Relaxed structures from a DFT study of a free-standing (001) film of 7 cation layers cut from polar orthorhombic (Pca21) Hf0.5Zr0.5O2; polar axis c, Hf and Zr in alternate planes, bare, faces named by its polarization as cut

They can include metastable forms, forms that only their symmetry keeps from distorting, and reference structures, such as a clean host or a free molecule. Many lattices were held, and may come from another functional. Learned potentials proposed many of the starting structures, and made any amorphous part.

A film (7 Hf, 28 O and 7 Zr atoms), relaxed in r2SCAN+rVV10:
42
Lattice="5.0381 0 0 -0.0016 5.2489 0 0 0 31.2" pbc="T T F"
O 4.655 1.289 7.013
O 0.44 3.921 7.029
Zr 4.114 2.911 7.995
Hf 0.935 0.288 8.093
O 2.451 1.562 8.89
O 2.567 4.212 8.897
O 5.014 1.749 9.487
O 5.031 4.388 9.499
Hf 3.56 0.363 10.341
Zr 1.467 2.985 10.341
O 2.713 1.887 11.472
O 2.326 4.522 11.491
O 4.806 0.541 12.006
O 0.237 3.175 12.023
Zr 3.903 2.143 13.123
Hf 1.126 4.769 13.13
O 2.762 0.481 14.093
O 2.238 3.114 14.052
O 0.204 1.087 14.496
O 4.82 3.731 14.502
Zr 1.162 2.541 15.661
Hf 3.902 5.173 15.679
O 2.503 1.275 16.681
O 2.563 3.917 16.665
O 5.021 1.112 17.077
O 0.048 3.756 17.071
Zr 3.607 2.509 18.048
Hf 1.45 5.129 18.043
O 2.17 3.471 19.13
O 2.861 0.842 19.155
O 4.716 2.454 19.782
O 0.319 5.085 19.759
Hf 4.017 0.819 20.875
Zr 1.037 3.442 20.877
O 2.532 2.185 21.703
O 2.54 4.824 21.694
O 0.073 2.027 22.332
O 4.991 4.678 22.325
Hf 1.592 0.738 23.103
Zr 3.443 3.361 23.201
O 2.897 1.745 24.187
O 2.091 4.379 24.173

A film (7 Hf, 28 O and 7 Zr atoms), relaxed in r2SCAN+rVV10:
42
Lattice="5.0381 0 0 -0.0016 5.2489 0 0 0 31.9" pbc="T T F"
O 3.063 3.122 6.987
O 0.565 0.559 7.116
Hf 1.867 4.401 7.894
Zr 4.364 1.847 7.97
O 2.971 0.59 8.765
O 0.415 3.373 8.819
O 2.81 3.449 9.644
O 0.209 1.018 9.851
Hf 3.827 4.957 10.558
Zr 1.343 2.457 10.716
O 0.198 3.892 11.54
O 2.781 1.149 11.56
O 2.786 3.915 12.227
O 0.389 1.483 12.543
Hf 1.84 0.212 13.225
Zr 4.219 2.89 13.379
O 0.545 4.19 14.086
O 2.666 1.725 14.377
O 2.998 4.433 14.811
O 5.016 1.993 15.253
Zr 1.526 3.273 15.779
Hf 3.783 0.649 16.117
O 0.304 4.657 16.62
O 2.251 1.737 17.078
O 2.674 4.337 17.443
O 4.603 1.43 17.955
Hf 1.17 0.209 18.403
Zr 3.385 2.83 18.774
O 4.994 4.056 19.21
O 1.857 1.706 19.729
O 2.291 4.422 20.112
O 4.187 2.082 20.624
Zr 0.742 3.315 21.073
Hf 2.972 0.68 21.416
O 4.597 4.749 21.861
O 1.522 1.833 22.332
O 1.887 4.406 22.863
O 3.896 1.531 23.233
Hf 0.337 0.282 23.755
Zr 2.679 2.844 24.024
O 4.239 4.119 24.596
O 1.461 1.539 24.913

A film (7 Hf, 28 O and 7 Zr atoms), relaxed in r2SCAN+rVV10:
42
Lattice="5.0381 0 0 -0.0016 5.2489 0 0 0 31.8" pbc="T T F"
O 2.475 4.186 6.98
O 5.011 1.403 7.144
Zr 3.728 2.889 7.83
Hf 1.231 0.157 8.067
O 2.526 1.577 8.709
O 0.1 3.869 8.928
O 2.647 4.073 9.591
O 0.292 1.032 9.839
Zr 1.604 2.525 10.477
Hf 4.084 4.982 10.755
O 2.79 1.188 11.429
O 0.179 3.486 11.668
O 2.704 3.651 12.16
O 0.02 0.744 12.464
Hf 1.249 4.584 13.234
Zr 3.76 2.113 13.264
O 2.498 0.702 14.018
O 4.834 3.694 14.368
O 2.321 3.435 14.768
O 4.726 1.223 15.093
Hf 3.447 4.945 15.696
Zr 0.898 2.553 16.055
O 2.192 1.007 16.599
O 4.9 4.18 17.003
O 2.387 3.817 17.389
O 0.056 1.707 17.825
Hf 1.318 0.122 18.327
Zr 3.827 3.035 18.715
O 2.568 1.442 19.227
O 4.894 4.625 19.632
O 2.367 4.263 20.054
O 4.659 2.177 20.498
Hf 3.422 0.596 20.993
Zr 0.914 3.484 21.352
O 2.147 1.884 21.886
O 4.861 5.014 22.221
O 2.367 4.73 22.806
O 0.017 2.545 23.143
Hf 1.263 1.065 23.695
Zr 3.813 3.824 23.965
O 2.556 2.289 24.601
O 0.034 5.113 24.82

A film (7 Hf, 28 O and 7 Zr atoms), relaxed in r2SCAN+rVV10:
42
Lattice="5.0381 0 0 -0.0016 5.2489 0 0 0 31.9" pbc="T T F"
O 4.937 4.662 6.999
O 2.355 1.968 7.102
Zr 3.702 3.373 7.861
Hf 1.165 0.685 7.996
O 4.755 1.865 8.781
O 2.278 4.452 8.777
O 4.598 4.264 9.662
O 2.04 1.505 9.872
Zr 0.517 2.704 10.59
Hf 3.149 0.028 10.724
O 1.787 4.007 11.432
O 4.675 1.177 11.698
O 4.372 3.777 12.193
O 2.291 0.978 12.554
Hf 0.768 4.944 13.126
Zr 3.533 2.301 13.446
O 2.023 3.61 13.986
O 0.046 1.212 14.407
O 4.694 3.917 14.812
O 2.725 1.5 15.269
Zr 1.17 2.791 15.769
Hf 3.978 0.16 16.123
O 2.418 4.145 16.626
O 0.439 1.274 17.07
O 0.043 3.878 17.466
O 3.102 0.993 17.901
Hf 1.57 4.967 18.422
Zr 4.337 2.353 18.756
O 2.826 3.665 19.32
O 0.756 1.176 19.683
O 0.457 3.88 20.174
O 3.36 1.453 20.492
Zr 2.012 2.762 21.187
Hf 4.659 0.148 21.286
O 3.135 4.245 22.014
O 0.57 1.687 22.23
O 0.442 4.548 23.069
O 2.882 1.939 23.151
Zr 4.019 3.396 23.941
Hf 1.466 0.824 23.987
O 2.806 4.71 24.781
O 0.261 2.088 24.901

A film (7 Hf, 28 O and 7 Zr atoms), relaxed in r2SCAN+rVV10:
42
Lattice="5.0381 0 0 -0.0016 5.2489 0 0 0 31.9" pbc="T T F"
O 0.089 3.206 7.006
O 2.631 0.581 7.115
Hf 1.293 4.471 7.92
Zr 3.844 1.892 7.959
O 0.268 0.745 8.832
O 2.711 3.354 8.755
O 0.399 3.611 9.682
O 2.964 1.044 9.874
Hf 4.48 5.145 10.621
Zr 1.846 2.528 10.709
O 3.172 3.851 11.429
O 0.305 1.406 11.718
O 0.569 4.112 12.233
O 2.687 1.595 12.55
Zr 4.16 2.933 13.157
Hf 1.41 0.328 13.469
O 2.899 4.256 14.048
O 4.946 1.421 14.414
O 0.259 4.03 14.846
O 2.3 1.194 15.229
Hf 3.794 5.124 15.795
Zr 1.058 2.536 16.117
O 2.515 3.867 16.727
O 4.623 1.361 17.055
O 4.887 4.051 17.49
O 2.043 1.606 17.848
Hf 0.688 0.324 18.607
Zr 3.377 2.942 18.59
O 2.067 4.3 19.349
O 4.872 1.848 19.692
O 4.658 4.545 20.193
O 2.504 2.027 20.459
Zr 1.091 3.371 21.116
Hf 3.79 0.789 21.381
O 2.317 4.725 21.977
O 0.21 1.893 22.294
O 4.998 4.459 22.932
O 2.845 1.69 23.155
Hf 1.463 0.356 23.796
Zr 4.112 2.944 24.02
O 2.628 4.256 24.684
O 0.302 1.644 24.894

A film (7 Hf, 28 O and 7 Zr atoms), relaxed in r2SCAN+rVV10:
42
Lattice="5.0381 0 0 -0.0016 5.2489 0 0 0 31.9" pbc="T T F"
O 0.723 1.041 7.01
O 3.018 3.635 7.262
Zr 4.534 2.339 7.89
Hf 1.865 5.011 8.131
O 3.295 1.054 8.711
O 0.338 3.875 9.023
O 0.644 1.297 9.609
O 2.689 4.173 9.97
Hf 4.232 0.17 10.516
Zr 1.466 2.804 10.81
O 2.991 1.507 11.357
O 4.987 3.925 11.776
O 0.304 1.226 12.24
O 2.327 3.64 12.581
Zr 3.818 2.325 13.191
Hf 1.062 4.946 13.466
O 2.591 0.967 14.039
O 4.663 3.819 14.456
O 4.961 1.227 14.94
O 2.096 3.949 15.082
Hf 3.443 5.247 15.818
Zr 0.836 2.745 16.107
O 2.232 1.325 16.742
O 4.82 4.305 17.061
O 2.306 4.084 17.611
O 4.931 1.787 17.76
Hf 1.26 0.366 18.473
Zr 3.758 3.184 18.76
O 2.437 1.691 19.449
O 4.902 4.672 19.663
O 2.382 4.459 20.248
O 4.75 2.122 20.409
Hf 3.526 0.736 21.184
Zr 0.987 3.412 21.304
O 2.082 1.842 22.088
O 4.543 4.492 22.202
O 4.383 1.575 23.104
O 1.829 4.199 23.142
Hf 0.383 0.077 23.984
Zr 2.944 2.698 23.974
O 1.717 1.409 24.829
O 4.23 4.045 24.89

A film (7 Hf, 28 O and 7 Zr atoms), relaxed in r2SCAN+rVV10:
42
Lattice="5.0381 0 0 -0.0016 5.2489 0 0 0 31.8" pbc="T T F"
O 2.341 0.686 6.992
O 4.86 3.495 7.18
Zr 3.595 1.981 7.843
Hf 1.101 4.725 8.096
O 2.364 3.27 8.679
O 5.033 1.048 8.981
O 2.537 0.796 9.597
O 0.19 3.885 9.886
Zr 1.449 2.322 10.463
Hf 3.986 5.192 10.797
O 2.708 3.647 11.355
O 0.013 1.497 11.721
O 2.534 1.178 12.195
O 4.883 4.305 12.532
Zr 3.573 2.781 13.118
Hf 1.086 0.368 13.453
O 2.382 4.12 14.092
O 4.999 1.871 14.367
O 2.475 1.641 14.818
O 0.132 4.615 15.123
Hf 3.931 0.736 15.931
Zr 1.408 3.225 15.904
O 2.721 4.565 16.747
O 0.32 1.72 16.991
O 2.843 1.837 17.49
O 0.396 4.205 17.692
Hf 1.726 0.351 18.426
Zr 4.261 2.855 18.664
O 2.902 4.28 19.414
O 0.336 1.355 19.574
O 2.852 1.532 20.164
O 0.204 3.914 20.329
Hf 4.018 0.045 21.118
Zr 1.496 2.626 21.217
O 2.567 4.197 22.031
O 0.014 1.543 22.113
O 4.866 4.471 23.035
O 2.332 1.84 23.062
Hf 0.879 0.718 23.905
Zr 3.43 3.349 23.91
O 4.729 2 24.808
O 2.202 4.637 24.764
